Relaxed point defects in HgZn3O4 (Pmn21)

Each is one defect in a periodic cell, named by the atoms that it adds and removes. Nearby atoms may have rearranged, and its site needn't be the most stable one. Unless it was free, the lattice is the bulk crystal's, which may come from another functional.

One interstitial H atom (HHg4O16Zn12), relaxed in r2SCAN with the lattice free:
33
Lattice="0 5.7711 5.4206 0 -5.8566 5.5124 6.7033 0.0428 -5.4665" pbc="T T T"
O 6.659 0.916 -3.153
Zn 6.679 -1.006 -2.687
O 4.852 2.073 -0.772
O 6.688 4.652 -0.764
O 3.354 -0.901 -0.243
Hg 6.698 -4.812 0.043
Zn 3.354 1.071 0.013
Zn 4.995 3.912 -0.037
Zn 5.093 -1.92 0.085
O 3.354 -4.507 1.915
O 5.202 3.746 1.922
O 1.503 -2.043 2.031
O 5.204 -2.043 2.031
O 3.354 1.225 1.99
Hg 3.354 -0.937 2.748
Zn 1.603 1.888 2.659
Zn 5.104 1.888 2.659
Zn 1.61 -3.823 2.808
Zn 5.097 -3.823 2.808
Hg 3.354 4.248 3.055
O 1.817 2.083 4.628
O 4.89 2.083 4.628
O 1.855 -3.783 4.741
O 0.02 -1.205 4.748
O 3.354 -0.879 5.095
Zn 3.354 1.074 5.249
Zn 1.713 -1.944 5.475
Hg 0.009 0.959 5.464
Zn 1.614 3.851 5.506
O 1.505 -2.11 7.435
H 3.354 0.302 7.458
O 0.048 0.83 7.779
Zn 0.028 -1.091 8.246

Li in place of one Zn atom (Hg8LiO32Zn23, charge +1), relaxed in r2SCAN:
64
Lattice="6.6775 5.7771 -5.4115 6.6775 -5.7771 -5.4115 -6.6775 5.7771 -5.4115" pbc="T T T"
O 5.108 3.781 -14.272
O 8.239 3.782 -14.272
Zn 6.673 4.659 -13.498
Hg 3.321 4.888 -13.473
O 1.799 2.011 -11.59
O 4.815 2.034 -11.578
O 8.535 2.035 -11.579
O 1.812 7.797 -11.587
O 6.674 4.561 -11.528
O 3.268 4.85 -11.131
Hg 6.676 0.928 -10.899
Zn 1.587 3.84 -10.922
Hg 0 0.883 -10.803
Zn 3.322 1.051 -10.8
Zn 10.028 1.052 -10.801
Zn 4.97 3.832 -10.839
Zn 8.379 3.833 -10.84
Zn 3.322 6.817 -10.843
Zn 1.676 9.591 -10.813
Hg -0.003 6.707 -10.71
O -0.765 3.546 -9.04
O 0.765 3.537 -9.047
O 5.133 -1.997 -8.885
O 8.216 -1.995 -8.885
O 5.128 3.757 -8.874
O 8.216 3.757 -8.875
O 3.337 6.978 -8.871
O 3.278 1.267 -8.844
O 10.073 1.27 -8.844
O 6.674 0.962 -8.58
O -0.004 0.782 -8.518
O -0.003 6.771 -8.5
Zn 6.673 -0.969 -8.231
Hg 3.35 -0.893 -8.057
Zn -1.573 1.891 -8.118
Zn 1.569 1.886 -8.116
Zn 5.016 1.928 -8.121
Zn 8.333 1.928 -8.122
Zn 6.672 4.726 -8.122
Zn -1.665 7.738 -8.119
Zn 1.658 7.739 -8.12
Li -0.004 4.957 -7.965
Hg 3.509 4.959 -8.03
O 6.674 -1.112 -6.277
O 4.876 -3.766 -6.176
O -1.828 2.021 -6.188
O 1.821 2.019 -6.187
O 4.859 2.02 -6.176
O 6.673 4.544 -6.164
O -0.003 4.589 -6.123
O -3.334 4.876 -5.827
O 3.326 4.877 -5.828
O 3.404 -0.929 -5.718
Zn 5.085 -1.937 -5.505
Hg -0.005 0.933 -5.39
Zn 3.35 1.039 -5.432
Zn -1.66 3.842 -5.443
Zn 1.653 3.841 -5.443
Zn 4.993 3.814 -5.402
O 3.336 1.201 -3.46
O -0.002 0.895 -3.106
Zn -1.643 1.98 -2.723
Zn 1.639 1.982 -2.725
Hg 3.153 -0.816 -2.616

Li in place of one Zn atom (Hg20LiO80Zn59, charge -1), relaxed in r2SCAN:
160
Lattice="-13.355 0 0 -6.6775 -5.7771 10.823 -6.6775 11.5541 5.4115" pbc="T T T"
O -14.83 3.741 1.923
O -11.879 3.738 1.92
O -10.019 1.198 1.963
O -3.336 1.2 1.965
O -8.209 3.785 1.962
O -5.149 3.784 1.962
O -13.355 0.886 2.31
O -6.679 0.924 2.31
Zn -13.355 -1.043 2.708
Zn -6.678 -1.018 2.695
Hg -10.025 -0.937 2.715
Hg -3.333 -0.937 2.714
Zn -14.995 1.97 2.684
Zn -11.715 1.969 2.684
Zn -8.347 1.967 2.685
Zn -5.012 1.966 2.687
Li -13.355 4.721 2.704
Zn -6.679 4.749 2.706
Hg -10.143 4.811 2.707
Hg -3.218 4.809 2.706
O -15.195 2.01 4.647
O -11.512 2.008 4.648
O -8.507 2.025 4.645
O -4.847 2.026 4.646
O -13.353 -1.201 4.673
O -6.675 -1.203 4.657
O -13.354 4.529 4.657
O -6.678 4.581 4.674
O -18.204 7.804 4.651
O -15.182 7.818 4.66
O -11.524 7.815 4.659
O -8.503 7.805 4.651
O -16.695 -0.913 5.011
O -10.012 -0.915 5.011
O -16.698 4.874 5.016
O -10.012 4.874 5.017
O -16.694 10.656 5.014
O -10.011 10.655 5.014
Hg -13.356 6.624 5.307
Zn -8.354 -1.956 5.376
Zn -4.996 -1.956 5.377
Zn -15.033 -1.939 5.399
Zn -11.674 -1.942 5.398
Hg -6.678 0.946 5.413
Zn -16.7 1.025 5.41
Hg -13.355 0.959 5.414
Zn -10.007 1.023 5.411
Zn -15.022 3.837 5.379
Zn -11.687 3.835 5.38
Zn -8.362 3.839 5.392
Zn -4.994 3.841 5.392
Hg -6.678 6.722 5.424
Zn -16.686 6.808 5.401
Zn -10.022 6.808 5.403
Zn -18.352 9.616 5.394
Zn -15.027 9.62 5.399
Zn -11.677 9.617 5.397
Zn -8.352 9.617 5.395
O -8.188 -2.035 7.331
O -5.167 -2.035 7.332
O -14.867 -2.024 7.356
O -11.844 -2.025 7.355
O -16.699 1.191 7.374
O -10.007 1.191 7.375
O -18.525 3.746 7.355
O -14.868 3.74 7.354
O -11.842 3.739 7.354
O -8.185 3.745 7.355
O -16.697 6.971 7.37
O -10.016 6.971 7.371
O -18.523 9.52 7.353
O -14.867 9.54 7.358
O -11.844 9.54 7.356
O -8.187 9.521 7.354
O -13.353 0.898 7.718
O -6.675 0.901 7.697
O -20.034 6.678 7.722
O -13.357 6.683 7.676
Zn -18.375 -3.841 8.095
Zn -15.021 -3.833 8.109
Zn -11.692 -3.834 8.11
Zn -8.338 -3.841 8.094
Hg -16.707 -0.954 8.134
Zn -13.355 -1.035 8.12
Hg -10.007 -0.954 8.135
Zn -6.678 -1.034 8.088
Zn -18.38 1.934 8.117
Zn -15.016 1.93 8.102
Zn -11.691 1.931 8.105
Zn -8.326 1.932 8.116
Zn -20.033 4.739 8.117
Hg -16.691 4.824 8.118
Zn -13.355 4.754 8.087
Hg -10.021 4.824 8.118
Zn -18.371 7.709 8.104
Zn -15.003 7.71 8.071
Zn -11.711 7.71 8.07
Zn -8.342 7.71 8.103
O -18.206 -3.756 10.045
O -8.502 -3.756 10.046
O -20.031 -1.2 10.035
O -15.186 7.787 10.037
O -11.524 7.787 10.037
O -15.189 -3.741 10.067
O -11.518 -3.743 10.067
O -13.353 -1.201 10.086
O -18.229 2.007 10.067
O -15.189 2.014 10.061
O -11.519 2.015 10.063
O -8.478 2.005 10.066
O -20.032 4.582 10.082
O -13.354 4.571 10.06
O -21.861 7.8 10.063
O -18.204 7.798 10.062
O -16.699 -0.905 10.414
O -10.009 -0.906 10.416
O -16.697 4.863 10.418
O -10.01 4.863 10.419
Hg -20.032 -4.817 10.85
Hg -13.355 -4.812 10.842
Zn -16.701 -4.737 10.824
Zn -10.007 -4.738 10.826
Zn -18.374 -1.941 10.818
Zn -15.04 -1.928 10.831
Zn -11.668 -1.93 10.831
Zn -8.334 -1.941 10.82
Hg -13.355 0.946 10.839
Zn -16.71 1.031 10.829
Zn -9.998 1.031 10.829
Zn -21.706 3.815 10.807
Zn -18.358 3.818 10.807
Zn -15.033 3.83 10.799
Zn -11.675 3.832 10.801
Hg -20.035 6.72 10.843
Hg -13.356 6.714 10.816
Zn -16.693 6.799 10.816
Zn -10.017 6.8 10.816
Hg -20.032 0.876 10.957
O -16.689 1.199 12.791
O -10.017 1.199 12.791
O -21.546 3.761 12.768
O -18.518 3.763 12.768
O -14.861 3.751 12.759
O -11.849 3.751 12.76
O -23.37 6.97 12.78
O -16.696 6.97 12.78
O -13.354 0.912 13.132
O -20.033 6.689 13.137
O -13.356 6.678 13.11
O -20.029 0.922 13.168
Zn -21.678 1.929 13.519
Zn -18.382 1.932 13.518
Zn -15.019 1.933 13.514
Zn -11.688 1.933 13.514
Zn -20.033 4.746 13.528
Zn -13.356 4.745 13.525
Hg -23.376 4.823 13.543
Hg -16.689 4.824 13.543
O -20.029 4.599 15.494
O -13.352 4.589 15.489

Tl in place of one Hg atom (Hg7O32TlZn24, charge +1), loosely relaxed in r2SCAN:
64
Lattice="6.6775 5.7771 -5.4115 6.6775 -5.7771 -5.4115 -6.6775 5.7771 -5.4115" pbc="T T T"
O 5.173 3.764 -14.296
O 8.186 3.764 -14.296
Hg 3.342 4.835 -13.522
Zn 6.68 4.755 -13.535
O 1.805 1.995 -11.561
O 4.847 2.042 -11.603
O 8.511 2.042 -11.603
O 6.68 4.63 -11.575
O 1.82 7.805 -11.6
O 3.339 4.872 -11.232
Zn 3.385 1.02 -10.82
Hg 6.678 0.952 -10.822
Zn 9.973 1.02 -10.82
Zn 5.009 3.849 -10.845
Zn 8.351 3.848 -10.843
Zn 1.69 3.865 -10.83
Zn 3.337 6.812 -10.847
Zn 1.704 9.595 -10.831
O 5.164 -2.025 -8.887
O 8.194 -2.025 -8.887
O 3.333 1.196 -8.866
O 10.025 1.197 -8.865
O -1.502 3.746 -8.884
O 1.506 3.745 -8.885
O 5.166 3.757 -8.885
O 8.192 3.756 -8.884
O 3.332 6.972 -8.876
O 0.002 0.909 -8.689
O 6.679 0.904 -8.532
O 0.002 6.679 -8.538
Zn 6.679 -1.03 -8.136
Hg 3.339 -0.942 -8.11
Zn -1.657 1.941 -8.129
Zn 1.66 1.94 -8.129
Zn 5.019 1.936 -8.148
Zn 8.339 1.935 -8.147
Zn 0.002 4.75 -8.123
Zn 6.678 4.724 -8.139
Hg -3.326 4.83 -8.115
Hg 3.328 4.829 -8.115
Zn -1.646 7.72 -8.149
Zn 1.651 7.72 -8.149
O 6.679 -1.226 -6.171
O -1.8 2.008 -6.179
O 1.803 2.007 -6.179
O 4.859 2.028 -6.19
O 0.002 4.59 -6.16
O 4.875 -3.783 -6.149
O 6.679 4.638 -6.129
O 3.342 -0.905 -5.821
O -3.337 4.872 -5.824
O 3.341 4.871 -5.823
Tl 6.678 -4.821 -5.496
Zn 4.99 -1.913 -5.418
Hg 6.677 0.923 -5.414
Zn 3.342 1.035 -5.435
Zn -1.673 3.836 -5.435
Zn 1.677 3.835 -5.435
Zn 4.977 3.817 -5.419
Hg 0.001 0.96 -5.313
O 3.349 1.195 -3.465
O 0.002 0.913 -2.991
Zn -1.692 1.953 -2.743
Zn 1.695 1.953 -2.743

Tl in place of one Hg atom (Hg7O32TlZn24, charge -1), loosely relaxed in r2SCAN:
64
Lattice="6.6775 5.7771 -5.4115 6.6775 -5.7771 -5.4115 -6.6775 5.7771 -5.4115" pbc="T T T"
O 5.176 3.745 -14.322
O 8.18 3.745 -14.322
Zn 6.678 4.722 -13.513
Hg 3.351 4.821 -13.537
O 1.87 2.076 -11.671
O 4.845 1.989 -11.604
O 8.511 1.99 -11.604
O 6.678 4.475 -11.556
O 1.831 7.782 -11.609
O 3.345 4.879 -11.251
Zn 3.297 1.046 -10.851
Zn 10.059 1.046 -10.851
Zn 1.684 3.836 -10.864
Zn 4.975 3.808 -10.86
Zn 8.38 3.808 -10.86
Zn 1.658 9.606 -10.879
Hg 6.678 0.968 -10.814
Zn 3.342 6.807 -10.838
Tl 0.001 0.934 -10.736
O 5.17 -1.992 -8.893
O 8.186 -1.993 -8.893
O 3.323 1.192 -8.879
O 10.033 1.192 -8.88
O -1.512 3.746 -8.905
O 1.513 3.747 -8.904
O 5.141 3.744 -8.906
O 8.215 3.744 -8.905
O 3.332 6.954 -8.876
O 6.678 0.91 -8.526
O 0.001 6.68 -8.542
Zn 5.009 1.936 -8.15
Zn 8.347 1.936 -8.151
Zn 6.678 4.749 -8.191
Hg 3.327 -0.956 -8.125
Zn 6.678 -1.023 -8.112
O 0 0.897 -8.083
Zn -1.665 1.949 -8.104
Zn 1.665 1.948 -8.104
Zn 0 4.745 -8.146
Hg -3.336 4.828 -8.107
Hg 3.338 4.828 -8.106
Zn -1.662 7.711 -8.146
Zn 1.664 7.711 -8.147
O 4.81 -3.702 -6.26
O 6.677 4.491 -6.258
O 6.678 -1.176 -6.151
O 4.847 2.004 -6.197
O -1.878 2.087 -6.155
O 1.878 2.086 -6.154
O 0 4.603 -6.184
O 3.333 -0.898 -5.839
O -3.363 4.886 -5.821
O 3.363 4.885 -5.82
Zn 4.995 -1.942 -5.453
Hg 0 0.92 -5.549
Zn 5.019 3.829 -5.467
Zn 3.336 1.03 -5.426
Hg 6.677 0.975 -5.417
Zn -1.679 3.882 -5.434
Zn 1.679 3.881 -5.434
O 3.347 1.177 -3.464
O 0.001 0.904 -3.244
Zn -1.643 1.942 -2.779
Zn 1.645 1.942 -2.778

Tl in place of one Hg atom (Hg7O32TlZn24, atomic moments summing to 0.8 μB), loosely relaxed in r2SCAN:
64
Lattice="6.6775 5.7771 -5.4115 6.6775 -5.7771 -5.4115 -6.6775 5.7771 -5.4115" pbc="T T T"
O 5.174 3.757 -14.296
O 8.19 3.757 -14.297
Zn 6.682 4.749 -13.53
Hg 3.345 4.832 -13.522
O 1.809 2.011 -11.586
O 4.851 2.026 -11.596
O 8.51 2.027 -11.596
O 6.681 4.593 -11.565
O 1.829 7.809 -11.594
O 3.341 4.873 -11.227
Zn 3.352 1.033 -10.827
Hg 6.681 0.953 -10.813
Zn 10.01 1.035 -10.827
Zn 1.687 3.845 -10.838
Zn 4.999 3.837 -10.844
Zn 8.363 3.838 -10.842
Zn 3.337 6.809 -10.841
Zn 1.684 9.614 -10.84
O 5.17 -2.018 -8.888
O 8.192 -2.019 -8.887
O 3.338 1.197 -8.864
O 10.024 1.198 -8.865
O -1.506 3.753 -8.884
O 1.514 3.752 -8.884
O 5.165 3.753 -8.888
O 8.195 3.754 -8.887
O 3.337 6.971 -8.874
O 0.003 0.908 -8.562
O 6.681 0.904 -8.518
O 0.004 6.682 -8.533
Zn 6.681 -1.031 -8.123
Hg 3.34 -0.945 -8.11
Zn -1.656 1.944 -8.126
Zn 1.662 1.943 -8.126
Zn 5.021 1.939 -8.14
Zn 8.341 1.939 -8.14
Zn 6.68 4.739 -8.142
Hg -3.333 4.833 -8.11
Zn 0.004 4.751 -8.127
Hg 3.341 4.832 -8.108
Zn -1.65 7.718 -8.141
Zn 1.659 7.717 -8.142
O 4.874 -3.765 -6.176
O 6.679 -1.206 -6.158
O -1.82 2.029 -6.171
O 1.824 2.029 -6.172
O 4.853 2.032 -6.183
O 0.003 4.59 -6.163
O 6.68 4.62 -6.157
O 3.343 -0.902 -5.816
O -3.34 4.878 -5.815
O 3.346 4.879 -5.814
Tl 6.679 -4.817 -5.447
Zn 4.994 -1.932 -5.426
Hg 6.679 0.944 -5.417
Hg 0.002 0.951 -5.4
Zn 3.344 1.033 -5.43
Zn -1.675 3.849 -5.432
Zn 1.681 3.849 -5.431
Zn 4.999 3.836 -5.427
O 3.349 1.194 -3.463
O 0.004 0.91 -3.081
Zn -1.67 1.947 -2.745
Zn 1.678 1.946 -2.744

N in place of one O atom (Hg8NO31Zn24, charge +1, atomic moments summing to 1.8 μB), relaxed in r2SCAN:
64
Lattice="6.6775 5.7771 -5.4115 6.6775 -5.7771 -5.4115 -6.6775 5.7771 -5.4115" pbc="T T T"
O 5.173 3.738 -14.286
O 8.18 3.738 -14.286
Zn 6.677 4.75 -13.536
O 1.834 2.026 -11.603
O 4.885 2.005 -11.565
O 8.468 2.005 -11.565
O 6.676 4.59 -11.567
O 1.832 7.8 -11.581
O 3.363 4.88 -11.24
Zn 1.691 3.85 -10.881
Hg 6.677 0.838 -10.816
Hg -0.002 0.973 -10.815
Zn 3.338 1.04 -10.839
Zn 10.014 1.04 -10.838
Zn 5.008 3.83 -10.834
Zn 8.345 3.83 -10.834
Zn 3.342 6.812 -10.823
Zn 1.668 9.611 -10.834
O 5.16 -2.024 -8.897
O 8.192 -2.024 -8.896
O 3.338 1.196 -8.867
O 10.014 1.195 -8.867
O -1.521 3.744 -8.927
O 1.519 3.745 -8.925
O 5.165 3.757 -8.874
O 8.187 3.757 -8.874
O 3.329 6.967 -8.859
O -0.001 0.909 -8.513
O 6.676 0.918 -8.501
O -0.001 6.646 -8.521
Zn 6.676 -1.024 -8.139
Hg 3.329 -0.942 -8.126
Hg 10.024 -0.943 -8.125
Zn -1.667 1.943 -8.144
Zn 1.664 1.943 -8.143
Zn 5.018 1.939 -8.134
Zn 8.334 1.938 -8.135
Zn -0.002 4.699 -8.149
Zn 6.676 4.749 -8.117
Hg 3.335 4.819 -8.121
Zn -1.65 7.707 -8.122
Zn 1.648 7.706 -8.122
O 4.84 -3.752 -6.192
O 6.675 -1.194 -6.175
O 4.841 2.024 -6.17
O -1.831 2.057 -6.174
O 1.828 2.058 -6.173
N -0.002 4.571 -6.197
O 6.677 4.599 -6.147
O 3.311 -0.896 -5.83
O -3.358 4.88 -5.814
O 3.355 4.88 -5.814
Zn 4.982 -1.927 -5.47
Hg -0.001 0.943 -5.417
Hg 6.675 0.942 -5.424
Zn 3.332 1.036 -5.41
Zn 5.007 3.835 -5.422
Zn -1.694 3.876 -5.441
Zn 1.689 3.877 -5.44
O 3.347 1.189 -3.447
O -0.001 0.906 -3.122
Hg 3.341 -0.959 -2.711
Zn -1.66 1.935 -2.739
Zn 1.658 1.934 -2.739

N in place of one O atom (Hg8NO31Zn24, charge +3), loosely relaxed in r2SCAN:
64
Lattice="6.6775 5.7771 -5.4115 6.6775 -5.7771 -5.4115 -6.6775 5.7771 -5.4115" pbc="T T T"
O 8.255 3.763 -14.319
Zn 6.672 4.62 -13.57
Hg 3.551 4.999 -13.614
O 8.493 2.047 -11.652
O 4.869 2.059 -11.619
O 6.693 4.585 -11.599
O 1.854 7.799 -11.589
O 1.761 1.957 -11.395
Zn 1.764 3.875 -11.319
O 3.37 4.895 -11.281
Zn 3.433 0.944 -10.992
Zn 10.014 1.131 -10.852
Zn 8.369 3.832 -10.87
Zn 3.348 6.82 -10.855
Zn 1.726 9.62 -10.857
Zn 4.984 3.84 -10.826
Hg 6.698 1.149 -10.701
O 3.411 1.05 -8.997
O 5.189 -2.057 -8.872
O 10.022 1.323 -8.878
Zn 1.574 1.413 -8.927
O 8.126 3.743 -8.93
O 5.011 3.812 -8.865
O 3.343 6.83 -8.863
O -1.524 9.462 -8.949
O -1.287 3.766 -8.828
O 8.247 -1.995 -8.661
O -0.138 0.745 -8.673
O 0.003 6.724 -8.58
O 6.632 0.938 -8.462
Zn 4.947 1.973 -8.175
Zn 6.602 4.689 -8.163
Hg 2.976 4.797 -8.225
Zn 1.676 7.72 -8.184
Zn 6.625 -0.996 -8.092
Zn 8.315 1.95 -8.12
Zn -1.606 1.951 -8.134
Zn -1.676 7.711 -8.138
Hg 3.388 -1.041 -8.01
Zn -0.134 4.956 -7.895
N 1.809 2.987 -7.699
O 1.809 2.636 -6.521
O 4.836 -3.649 -6.215
O -1.759 2.035 -6.171
O 4.683 2.024 -6.223
O 6.685 4.447 -6.205
O 6.718 -1.11 -6.113
O 0.034 4.696 -6.009
O -3.29 4.815 -5.91
O 3.368 4.987 -5.769
Hg 6.413 -5.026 -5.663
O 3.388 -0.945 -5.748
Hg 6.659 1.078 -5.465
Zn 4.931 3.837 -5.489
Zn 5.117 -1.928 -5.363
Zn -1.645 3.853 -5.394
Hg -0.163 0.803 -5.329
Zn 3.584 0.876 -5.22
Zn 1.711 4.261 -5.112
O 3.303 1.116 -3.355
O 0.012 0.889 -3.102
Zn -1.689 1.913 -2.754
Hg 3.318 -1.15 -2.746
Zn 1.652 1.903 -2.642

N in place of one O atom (Hg8NO31Zn24, atomic moments summing to 0.8 μB), loosely relaxed in r2SCAN:
64
Lattice="6.6775 5.7771 -5.4115 6.6775 -5.7771 -5.4115 -6.6775 5.7771 -5.4115" pbc="T T T"
O 5.176 3.734 -14.281
O 8.184 3.734 -14.282
Zn 6.68 4.745 -13.53
O 1.836 2.019 -11.615
O 4.894 2.003 -11.568
O 8.466 2.005 -11.567
O 6.68 4.594 -11.564
O 1.83 7.793 -11.575
O 3.368 4.875 -11.248
Zn 1.699 3.843 -10.89
Hg 6.68 0.818 -10.773
Hg 0.002 0.967 -10.823
Zn 3.345 1.041 -10.841
Zn 10.014 1.041 -10.84
Zn 5.012 3.824 -10.835
Zn 8.348 3.826 -10.834
Zn 3.348 6.808 -10.823
Zn 1.664 9.605 -10.831
O 5.163 -2.024 -8.913
O 8.197 -2.023 -8.912
O 3.346 1.192 -8.87
O 10.013 1.195 -8.869
O -1.527 3.736 -8.939
O 1.53 3.736 -8.939
O 5.166 3.76 -8.877
O 8.196 3.76 -8.876
O 3.33 6.959 -8.859
O 0.002 0.903 -8.522
O 6.68 0.922 -8.475
O 0.003 6.64 -8.529
Zn 0.002 4.696 -8.167
Zn 6.679 -1.033 -8.144
Hg 3.339 -0.949 -8.131
Hg 10.02 -0.946 -8.132
Zn -1.662 1.939 -8.145
Zn 1.668 1.938 -8.147
Zn 5.016 1.947 -8.127
Zn 8.342 1.948 -8.123
Hg -3.32 4.819 -8.106
Hg 3.326 4.815 -8.104
Zn 6.681 4.75 -8.12
Zn -1.644 7.702 -8.116
Zn 1.649 7.702 -8.116
O 4.845 -3.757 -6.203
O 6.679 -1.204 -6.183
O -1.83 2.047 -6.182
O 1.83 2.047 -6.183
O 4.849 2.019 -6.168
N 0.001 4.571 -6.215
O 6.679 4.594 -6.154
O 3.314 -0.9 -5.837
O -3.376 4.879 -5.813
O 3.378 4.88 -5.812
Zn 4.982 -1.934 -5.478
Zn -1.689 3.888 -5.471
Zn 1.691 3.887 -5.47
Hg 6.675 0.929 -5.426
Hg 0.001 0.952 -5.417
Zn 3.331 1.034 -5.415
Zn 5.016 3.829 -5.418
O 3.353 1.182 -3.451
O 0.003 0.907 -3.124
Zn 1.666 1.94 -2.75
Zn -1.66 1.939 -2.75

N in place of one O atom (Hg8NO31Zn24, charge +2, atomic moments summing to 0.8 μB), loosely relaxed in r2SCAN:
64
Lattice="6.6775 5.7771 -5.4115 6.6775 -5.7771 -5.4115 -6.6775 5.7771 -5.4115" pbc="T T T"
O 5.139 3.764 -14.273
O 8.245 3.808 -14.286
Zn 6.685 4.685 -13.504
Hg 3.339 4.848 -13.46
O 1.792 2.033 -11.582
O 4.819 2.016 -11.598
O 8.529 2.002 -11.608
O 1.846 7.817 -11.579
O 6.662 4.544 -11.54
O 3.253 4.852 -11.152
Zn 4.944 3.837 -10.86
Zn 8.379 3.826 -10.875
Zn 1.567 3.855 -10.87
Zn 10.026 1.036 -10.797
Zn 3.303 1.065 -10.806
Zn 3.343 6.81 -10.85
Zn 1.684 9.614 -10.824
Hg 6.664 1.137 -10.73
O -0.718 3.451 -9.135
N 0.673 3.553 -9.071
O 5.124 -2.007 -8.878
O 8.219 -2.008 -8.856
O 8.205 3.727 -8.91
O 5.116 3.755 -8.896
O 3.349 6.956 -8.881
O 10.06 1.242 -8.845
O 3.248 1.304 -8.847
O 0.039 6.765 -8.557
O 0.008 0.804 -8.536
O 6.656 0.957 -8.504
Zn 6.674 -0.995 -8.225
Zn 1.714 7.793 -8.15
Hg 3.362 -0.838 -8.094
Zn -1.601 1.809 -8.09
Zn 8.352 1.927 -8.108
Zn 1.554 1.95 -8.092
Zn 4.974 1.953 -8.1
Zn 6.668 4.707 -8.149
Zn -1.667 7.731 -8.131
Hg 3.515 4.951 -8.018
Zn 0.249 5.062 -7.805
O 6.643 -1.122 -6.283
O 4.864 -3.798 -6.191
O -1.806 2.034 -6.182
O 1.803 2.014 -6.166
O 4.824 2.026 -6.157
O 6.673 4.523 -6.188
O 0.015 4.642 -6.008
O -3.324 4.897 -5.835
O 3.323 4.863 -5.822
O 3.378 -0.931 -5.749
Zn 5.036 -1.955 -5.598
Hg 6.674 0.954 -5.466
Hg 6.687 -4.919 -5.431
Hg -0.001 0.896 -5.373
Zn 3.328 1.022 -5.421
Zn -1.694 3.838 -5.418
Zn 1.698 3.802 -5.377
Zn 5.002 3.819 -5.396
O 3.347 1.181 -3.449
O 0.014 0.88 -3.102
Zn -1.629 1.959 -2.737
Zn 1.648 1.967 -2.708
Hg 3.113 -0.839 -2.627

N in place of one O atom (Hg8NO31Zn24, charge -1), relaxed in r2SCAN:
64
Lattice="6.6775 5.7771 -5.4115 6.6775 -5.7771 -5.4115 -6.6775 5.7771 -5.4115" pbc="T T T"
O 5.177 3.742 -14.307
O 8.19 3.736 -14.288
Zn 6.675 4.721 -13.521
O 1.845 2.018 -11.643
O 4.843 2.034 -11.572
O 8.517 2.032 -11.594
O 6.678 4.574 -11.558
O 1.821 7.791 -11.574
O 3.351 4.884 -11.325
Hg 0.05 0.979 -10.786
Zn 3.33 1.043 -10.808
Hg 6.681 0.961 -10.831
Zn 10.032 1.036 -10.844
Zn 1.689 3.841 -10.846
Zn 8.359 3.839 -10.829
Zn 4.978 3.856 -10.818
Hg 0.006 6.679 -10.784
Zn 3.342 6.791 -10.815
Zn 1.676 9.607 -10.832
O 5.17 -2.034 -8.884
O 8.182 -2.013 -8.93
O 10.007 1.227 -8.876
N 1.449 3.722 -8.935
O -1.576 3.774 -8.875
O 5.168 3.773 -8.874
O 8.182 3.764 -8.874
O 3.372 6.973 -8.861
O 3.354 1.143 -8.844
O -0.024 0.87 -8.507
O 6.68 0.923 -8.536
O -0.017 6.7 -8.501
Zn 6.68 -1.014 -8.16
Hg 10.019 -0.932 -8.177
Zn 1.653 1.966 -8.155
Hg 3.342 -0.976 -8.098
Zn -1.66 1.951 -8.142
Zn 5.013 1.964 -8.141
Zn 8.333 1.951 -8.12
Zn 0.009 4.725 -8.141
Hg 3.138 4.733 -8.138
Zn 6.658 4.756 -8.119
Hg -3.365 4.86 -8.088
Zn -1.667 7.728 -8.118
Zn 1.684 7.687 -8.144
O 4.879 -3.754 -6.169
O 6.667 -1.192 -6.208
O -1.837 2.029 -6.183
O 1.823 2.003 -6.175
O 4.878 2.016 -6.178
O 6.696 4.61 -6.153
O -0.02 4.604 -6.15
O 3.341 -0.907 -5.811
O -3.347 4.877 -5.801
O 3.376 4.884 -5.775
Zn 1.691 3.85 -5.484
Zn 5.011 -1.936 -5.423
Hg -0.011 0.949 -5.424
Zn 3.351 1.034 -5.436
Zn -1.684 3.837 -5.424
Zn 5.02 3.838 -5.446
O 3.348 1.203 -3.47
O 0.012 0.908 -3.129
Zn 1.66 1.956 -2.768
Zn -1.647 1.926 -2.716

Cu in place of one Zn atom (CuHg8O32Zn23, charge -1), loosely relaxed in r2SCAN:
64
Lattice="6.6775 5.7771 -5.4115 6.6775 -5.7771 -5.4115 -6.6775 5.7771 -5.4115" pbc="T T T"
O 5.148 3.745 -14.305
O 8.163 3.718 -14.292
Zn 6.653 4.705 -13.504
O 1.856 2.038 -11.66
O 8.519 2.031 -11.572
O 4.896 2.057 -11.615
O 1.824 7.801 -11.571
O 6.68 4.585 -11.545
O 3.333 4.875 -11.248
Zn 3.375 1.068 -10.886
Hg 6.693 0.93 -10.826
Zn 10.035 1.022 -10.826
Zn 1.68 3.827 -10.841
Zn 8.362 3.847 -10.827
Zn 4.998 3.858 -10.82
Hg 0.017 6.691 -10.782
Zn 3.331 6.798 -10.787
Zn 1.673 9.62 -10.834
Hg 0.083 1.014 -10.733
O 3.486 1.316 -8.95
O 8.148 -1.996 -8.927
O 9.989 1.196 -8.858
O 1.469 3.647 -8.913
O -1.542 3.756 -8.875
O 5.186 3.824 -8.866
O 8.178 3.777 -8.863
O 5.069 -1.98 -8.83
O 3.338 6.918 -8.824
O -0.139 0.858 -8.462
O 6.701 0.911 -8.527
O 0.01 6.638 -8.495
Cu 1.679 1.561 -8.296
Zn -1.639 7.706 -8.156
Zn 6.635 -1.027 -8.132
Hg 9.987 -0.959 -8.129
Hg 3.227 -0.801 -8.117
Zn -1.719 1.963 -8.088
Zn 5.1 2.008 -8.118
Zn 8.334 1.96 -8.119
Zn 0.022 4.672 -8.118
Hg 3.221 4.7 -8.123
Zn 6.682 4.816 -8.106
Zn 1.672 7.693 -8.12
O 4.881 -3.773 -6.153
O 6.672 -1.202 -6.168
O 1.855 2.01 -6.246
O 4.898 2.033 -6.163
O -1.859 2.041 -6.131
O -0.028 4.571 -6.144
O 6.692 4.639 -6.141
O 3.351 -0.904 -5.796
O -3.354 4.9 -5.817
O 3.343 4.871 -5.814
Hg 0.049 0.994 -5.457
Zn 1.682 3.801 -5.484
Zn 4.994 -1.951 -5.428
Zn 3.347 1.047 -5.449
Zn -1.712 3.85 -5.382
Zn 5.016 3.866 -5.442
O 3.344 1.215 -3.474
O -0.018 0.952 -3.13
Zn 1.647 1.965 -2.783
Hg 3.336 -0.913 -2.704
Zn -1.686 1.952 -2.706
